Relaxed point defects in AlGa2InO6 (Pna21)

Each is one defect in a periodic cell, named by the atoms that it adds and removes. Nearby atoms may have rearranged, and its site needn't be the most stable one. Unless it was free, the lattice is the bulk crystal's, which may come from another functional.

In in place of one O atom (Al8Ga16In9O47, charge +2, atomic moments summing to 0.8 μB), loosely relaxed in r2SCAN:
80
Lattice="5.1983 8.6837 0 5.1983 -8.6837 0 5.1983 0 -9.5792" pbc="T T T"
Al 13.899 -1.41 -9.575
In 8.582 4.07 -9.577
Al 11.255 5.845 -9.563
Al 11.293 -2.867 -9.518
Al 8.71 -1.431 -9.546
In 5.997 0.344 -9.288
O 7.724 -2.765 -8.636
O 12.963 -2.743 -8.509
O 10.403 -1.513 -8.539
O 10.346 7.173 -8.54
O 12.999 -0.143 -8.387
O 10.341 4.55 -8.353
O 10.335 -4.152 -8.323
O 7.787 -0.217 -8.27
O 7.603 2.7 -8.286
O 10.177 -7.01 -8.17
O 10.28 1.606 -8.24
O 12.837 2.855 -8.209
Ga 8.494 -7.317 -7.567
Ga 8.614 1.323 -7.605
Ga 11.155 3.062 -7.561
Ga 5.973 3.069 -7.546
Ga 12.212 -1.364 -6.986
Ga 9.596 -3.136 -6.864
Ga 6.985 -1.377 -6.856
Ga 9.585 5.619 -6.873
O 6.094 -2.841 -6.156
O 11.268 -2.761 -6.161
O 8.643 -1.749 -6.124
O 8.659 7.016 -6.087
O 11.527 0.056 -5.922
O 8.932 4.156 -5.865
O 8.913 -4.544 -5.814
O 6.297 0.046 -5.837
O 8.674 1.401 -5.767
O 8.65 -7.272 -5.728
O 6.078 2.825 -5.713
O 11.241 2.785 -5.719
In 9.689 -0.396 -5.021
In 7.089 4.573 -4.915
Al 7.005 -7.336 -4.792
In 7.094 -4.128 -4.846
In 4.458 -0.332 -4.834
Al 6.985 1.366 -4.751
Al 9.584 2.833 -4.766
Al 4.364 2.831 -4.708
O 7.87 -6.024 -3.693
O 10.528 1.325 -3.731
O 5.274 1.489 -3.72
O 7.98 2.678 -3.742
O 7.936 0.151 -3.551
O 5.364 -4.628 -3.534
O 5.424 -1.593 -3.475
O 2.55 0.049 -3.49
O 5.193 4.085 -3.499
O 7.933 -2.835 -3.434
O 10.556 -1.541 -3.4
In 7.4 6.316 -2.906
Ga 4.565 -3.074 -2.817
Ga 9.604 -3.068 -2.812
Ga 7.093 -1.318 -2.831
Ga 11.118 -0.011 -2.409
Ga 3.436 1.248 -2.166
Ga 8.544 1.446 -2.183
Ga 5.922 3.032 -2.059
Ga 6.072 -5.592 -2.01
O 6.807 -7.251 -1.402
O 4.35 -5.902 -1.343
O 6.93 1.674 -1.302
O 4.258 2.702 -1.294
O 9.54 -0.009 -1.183
O 6.737 4.558 -1.189
O 1.703 -1.378 -1.055
O 6.773 -4.235 -0.984
O 7.075 -1.422 -0.984
O 4.124 -0.082 -1.023
O 4.386 5.849 -0.966
O 4.473 -2.866 -0.935
In 3.352 -4.604 -0.066
In 5.96 0.302 -0.059

In in place of one O atom (Al8Ga16In9O47, charge +4, atomic moments summing to 0.7 μB), loosely relaxed in r2SCAN:
80
Lattice="5.1983 8.6837 0 5.1983 -8.6837 0 5.1983 0 -9.5792" pbc="T T T"
In 8.563 -4.559 -9.569
Al 11.281 -2.832 -9.556
In 8.519 4.076 -9.568
Al 8.83 -1.374 -9.395
Al 11.124 5.736 -9.396
In 5.986 0.472 -9.212
O 7.594 -2.552 -8.691
O 10.347 7.234 -8.563
O 12.938 -2.672 -8.5
O 10.492 -1.45 -8.502
O 12.968 -0.059 -8.399
O 7.829 -0.136 -8.286
O 10.326 -4.043 -8.173
O 7.595 2.764 -8.208
O 10.217 4.557 -8.237
O 10.142 -6.908 -8.131
O 10.329 1.571 -8.142
O 12.84 2.981 -8.091
Ga 8.462 -7.25 -7.552
Ga 8.618 1.385 -7.572
Ga 5.973 3.124 -7.473
Ga 11.132 3.088 -7.505
Ga 12.106 -1.363 -7.245
Ga 7.026 -1.432 -6.964
Ga 9.514 5.589 -6.712
Ga 9.712 -3.192 -6.578
O 8.712 -1.727 -6.196
O 6.073 -2.819 -6.144
O 11.454 -2.809 -5.963
O 8.557 7.078 -6.035
O 6.381 0.022 -5.882
O 11.522 -0.146 -5.773
O 8.602 -7.267 -5.717
O 8.656 1.445 -5.735
O 11.257 2.789 -5.663
O 8.915 4.136 -5.743
O 8.908 -4.522 -5.619
O 6.031 2.764 -5.647
In 4.584 -0.294 -4.882
In 9.517 -0.325 -4.925
In 7.024 -4.087 -4.756
Al 6.985 -7.298 -4.74
Al 6.992 1.329 -4.726
Al 9.623 2.806 -4.679
In 7.116 4.321 -4.666
Al 4.339 2.783 -4.632
Ga 7.123 7.123 -4.608
O 10.509 1.346 -3.704
O 5.191 1.415 -3.676
O 7.989 2.617 -3.675
O 7.89 -6.047 -3.61
O 10.584 -1.666 -3.621
O 2.591 0.019 -3.622
O 5.284 -4.574 -3.453
O 5.342 -1.657 -3.477
O 7.859 0.109 -3.519
O 7.974 -2.833 -3.395
O 5.305 4.045 -3.409
O 7.858 5.845 -3.444
Ga 9.667 -3.09 -2.803
Ga 4.35 -3.021 -2.769
Ga 7.014 -1.379 -2.807
In 11.325 -0.324 -2.202
Ga 3.501 1.322 -2.184
Ga 8.573 1.416 -2.126
Ga 6.028 -5.592 -1.971
Ga 5.966 3.133 -1.855
O 4.328 -5.892 -1.27
O 1.718 1.545 -1.325
O 6.949 1.701 -1.283
O 4.311 2.697 -1.18
O 9.428 -0.01 -1.109
O 7.006 -1.415 -0.968
O 4.054 -0.109 -1.036
O 4.394 5.865 -0.956
O 6.722 -4.218 -0.938
O 4.395 -2.825 -0.897
O 6.705 4.544 -0.927
In 5.93 0.38 -0.113
Al 8.688 -1.344 -0.008

In in place of one O atom (Al8Ga16In9O47, charge -2, atomic moments summing to 0.8 μB), loosely relaxed in r2SCAN:
80
Lattice="5.1983 8.6837 0 5.1983 -8.6837 0 5.1983 0 -9.5792" pbc="T T T"
Al 8.639 -1.426 -9.553
Al 11.214 -2.854 -9.499
Al 13.827 -1.4 -9.517
O 7.73 -2.793 -8.574
O 12.92 -2.748 -8.49
O 10.302 -1.47 -8.544
O 10.392 4.547 -8.474
O 10.291 7.109 -8.44
O 10.244 -4.129 -8.313
O 7.677 -0.177 -8.281
O 12.921 -0.13 -8.269
O 7.593 2.668 -8.338
O 10.183 -7.071 -8.191
O 10.269 1.561 -8.11
O 12.756 2.859 -8.148
Ga 8.553 1.315 -7.583
Ga 5.95 3.044 -7.552
Ga 8.497 -7.268 -7.528
Ga 11.027 3.109 -7.439
Ga 9.694 5.721 -7.021
Ga 9.491 -3.011 -6.92
Ga 6.93 -1.264 -6.863
Ga 12.188 -1.202 -6.865
O 6.13 -2.782 -6.163
O 9.358 3.966 -6.2
O 11.04 -2.4 -6.115
O 8.569 -1.62 -6.096
O 8.65 6.969 -6.053
In 7.209 4.602 -5.851
O 8.97 -4.451 -5.766
O 11.543 0.174 -5.79
O 8.674 -7.258 -5.684
O 6.247 0.033 -5.724
O 8.613 1.417 -5.739
O 5.955 2.618 -5.679
O 11.442 2.812 -5.657
In 9.692 -0.311 -4.927
In 7.134 -4.065 -4.835
In 4.426 -0.338 -4.766
Al 7.008 -7.249 -4.665
Al 6.964 1.39 -4.668
Al 4.41 2.869 -4.664
Al 9.66 2.861 -4.7
O 10.514 1.529 -3.716
O 7.977 -5.995 -3.627
O 5.308 1.53 -3.572
O 8.035 2.617 -3.638
O 5.48 -4.571 -3.536
O 2.669 0.139 -3.501
O 7.851 0.145 -3.506
O 7.933 -2.841 -3.358
O 5.389 -1.581 -3.39
O 5.128 4.077 -3.369
In 7.444 5.025 -3.341
O 10.229 -1.262 -3.203
Ga 4.498 -3.071 -2.771
Ga 9.672 -2.972 -2.812
Ga 7.076 -1.334 -2.769
Ga 6.871 7.359 -2.805
Ga 6.025 -5.637 -2.056
Ga 3.375 1.324 -2.101
Ga 8.623 1.339 -2.139
Ga 5.876 2.889 -2.04
O 4.35 -5.935 -1.281
O 1.699 1.599 -1.325
O 6.963 1.626 -1.234
O 6.739 4.445 -1.169
O 4.295 2.653 -1.139
O 6.689 -4.221 -0.965
O 4.075 -0.059 -1.005
O 4.418 -2.831 -0.892
O 1.702 -1.384 -0.876
O 6.98 -1.446 -0.918
O 9.265 -0.015 -0.923
O 4.371 5.864 -0.941
In 3.324 -4.64 -0.029
In 5.903 0.323 -0.015
In 0.71 0.358 -0.001
In 3.32 4.095 -0.022
Al 6.058 5.822 -0.002
